Relaxed structures: I4/mmm K2HgO2(001) on C2221 Y3TaO7(010)

4 cells of K2HgO2(001) on 1 of Y3TaO7(010), with [100] along [001]; the film is strained by −3.4% and −3.7% in the plane and +1.7% along its normal. The learned potential PET-MAD placed the film on the substrate, for up to three pairs of terminations. DFT then relaxed up to 6 Å on each side of the interface, with the rest of the substrate held and the rest of the film rigid, and the same atoms of each slab alone.

The interface (12 Hg, 24 K, 80 O, 8 Ta and 24 Y atoms), relaxed in r2SCAN+rVV10:
148
Lattice="7.4245 0 0 0 7.4513 0 0 0 56" pbc="T T F"
O 1.857 7.445 6.683
Y 1.898 1.614 7.962
Y 1.816 5.825 7.965
O 1.857 3.72 8.71
O 3.884 1.573 9.01
O 7.311 1.581 8.97
O 3.827 5.861 8.975
O 7.254 5.867 9.018
O 1.857 7.448 9.586
Ta 3.769 0.025 10.149
Ta 7.372 7.423 10.149
Y 0.109 3.518 10.232
Y 3.6 3.925 10.237
O 5.569 7.449 10.918
O 5.569 3.727 11.327
O 0.178 1.525 11.523
O 3.531 5.932 11.528
O 3.42 1.295 11.61
O 1.853 3.727 11.59
O 0.297 6.171 11.62
Y 5.521 1.727 12.625
Y 5.618 5.725 12.624
Y 1.804 1.944 12.991
Y 1.91 5.505 12.995
O 5.568 0 13.992
O 1.856 0 14.093
O 7.117 2.353 14.11
O 4.02 5.098 14.11
O 3.9 2.202 14.157
O 7.236 5.249 14.157
O 1.856 3.726 14.74
Y 3.712 0.195 15.445
Ta 0 3.718 15.445
Ta 3.712 3.733 15.445
Y 0 7.256 15.445
O 5.568 3.726 16.149
O 3.524 2.202 16.733
O 0.188 5.249 16.733
O 5.568 0 16.796
O 0.308 2.353 16.78
O 3.405 5.098 16.78
O 1.856 0 16.897
Y 5.622 1.991 17.877
Y 5.515 5.46 17.877
Y 1.91 1.735 18.245
Y 1.802 5.716 18.245
O 5.568 3.726 19.225
O 4.02 1.372 19.343
O 1.856 3.726 19.327
O 7.117 6.079 19.343
O 7.236 1.524 19.39
O 3.9 5.928 19.39
O 1.856 0 19.973
Ta 3.712 0.008 20.678
Y 0 3.531 20.678
Y 3.712 3.921 20.678
Ta 0 7.444 20.678
O 5.568 0 21.382
O 3.405 1.372 22.013
O 0.188 1.524 21.966
O 5.568 3.726 22.029
O 3.524 5.928 21.966
O 0.308 6.079 22.013
O 1.856 3.726 22.131
Y 5.513 1.785 23.13
Y 5.603 5.675 23.069
Y 1.824 2.007 23.513
Y 1.92 5.447 23.494
O 4.008 4.927 24.408
O 5.502 7.423 24.439
O 3.896 2.229 24.579
O 7.219 5.242 24.589
O 7.165 2.25 24.698
O 1.845 7.45 24.738
O 1.842 3.753 25.221
Y 7.259 7.233 25.73
Y 3.806 0.269 25.861
Ta 0.04 3.732 25.999
Ta 3.69 3.812 25.964
O 5.572 3.769 26.455
O 3.514 5.484 26.953
O 3.498 2.154 27.102
O 0.143 5.393 27.176
O 5.595 0.138 27.288
O 0.237 2.511 27.45
Y 5.557 5.527 28.226
Y 5.572 2.181 28.286
K 1.875 3.94 29.036
O 4.602 3.866 28.983
K 0.661 0.218 29.666
K 3.806 0.181 30.134
O 6.03 6.075 30.298
O 5.996 1.708 30.398
O 2.195 2.009 30.849
O 2.19 5.832 30.842
K 4.1 3.892 31.235
Hg 6.159 5.967 32.281
Hg 6.129 1.809 32.377
Hg 2.141 1.946 32.787
Hg 2.142 5.845 32.783
O 6.045 5.762 34.241
O 6.034 2.001 34.337
O 2.26 5.75 34.748
O 2.258 2.001 34.753
K 0.419 0.153 35.033
K 4.131 0.153 35.033
K 0.419 3.879 35.033
K 4.131 3.879 35.033
K 2.275 2.016 37.268
K 5.988 2.016 37.268
K 2.275 5.742 37.268
K 5.988 5.742 37.268
O 0.419 0.153 37.722
O 4.131 0.153 37.722
O 0.419 3.878 37.722
O 4.131 3.878 37.722
Hg 0.419 0.153 39.709
Hg 4.131 0.153 39.709
Hg 0.419 3.879 39.709
Hg 4.131 3.879 39.709
O 0.419 0.153 41.695
O 4.131 0.153 41.695
O 0.419 3.879 41.695
O 4.131 3.879 41.695
K 2.275 2.016 42.148
K 5.987 2.016 42.148
K 2.275 5.742 42.148
K 5.987 5.742 42.148
K 0.419 0.153 44.383
K 4.131 0.153 44.383
K 0.419 3.879 44.383
K 4.131 3.879 44.383
O 2.272 2.015 44.832
O 5.984 2.015 44.832
O 2.272 5.741 44.832
O 5.984 5.741 44.832
Hg 2.28 2.017 46.804
Hg 5.992 2.017 46.804
Hg 2.28 5.743 46.804
Hg 5.992 5.743 46.804
O 2.284 2.017 48.778
O 5.996 2.017 48.778
O 2.284 5.742 48.778
O 5.996 5.742 48.778
K 0.427 0.154 49.276
K 4.139 0.154 49.276
K 0.427 3.88 49.276
K 4.139 3.88 49.276

The strained slab of I4/mmm K2HgO2(001) alone (12 Hg, 24 K and 24 O atoms), relaxed in r2SCAN+rVV10:
60
Lattice="7.4245 0 0 0 7.4513 0 0 0 33.6" pbc="T T F"
K 0.415 0.152 7.255
K 4.128 0.153 7.254
K 0.415 3.878 7.254
K 4.127 3.878 7.255
O 2.271 2.016 7.724
O 5.984 2.015 7.725
O 2.272 5.741 7.725
O 5.984 5.741 7.725
Hg 2.268 2.011 9.695
Hg 5.98 2.011 9.695
Hg 2.268 5.737 9.695
Hg 5.98 5.737 9.695
O 2.265 2.006 11.664
O 5.977 2.006 11.664
O 2.265 5.732 11.664
O 5.977 5.732 11.664
K 0.409 0.144 12.126
K 4.121 0.144 12.126
K 0.409 3.869 12.126
K 4.121 3.869 12.126
K 2.266 2.006 14.361
K 5.978 2.006 14.361
K 2.266 5.732 14.361
K 5.978 5.732 14.361
O 0.409 0.143 14.815
O 4.122 0.143 14.815
O 0.409 3.869 14.815
O 4.122 3.869 14.815
Hg 0.409 0.144 16.802
Hg 4.121 0.144 16.802
Hg 0.409 3.869 16.802
Hg 4.121 3.869 16.802
O 0.409 0.143 18.788
O 4.121 0.143 18.788
O 0.409 3.869 18.788
O 4.121 3.869 18.788
K 2.265 2.006 19.241
K 5.978 2.006 19.241
K 2.265 5.732 19.241
K 5.978 5.732 19.241
K 0.409 0.143 21.476
K 4.122 0.143 21.476
K 0.409 3.869 21.476
K 4.122 3.869 21.476
O 2.262 2.005 21.925
O 5.974 2.005 21.925
O 2.262 5.731 21.925
O 5.974 5.731 21.925
Hg 2.27 2.007 23.897
Hg 5.982 2.007 23.897
Hg 2.27 5.733 23.897
Hg 5.982 5.733 23.897
O 2.274 2.007 25.871
O 5.986 2.007 25.871
O 2.274 5.733 25.871
O 5.986 5.733 25.871
K 0.417 0.145 26.369
K 4.13 0.145 26.369
K 0.417 3.87 26.369
K 4.13 3.87 26.369
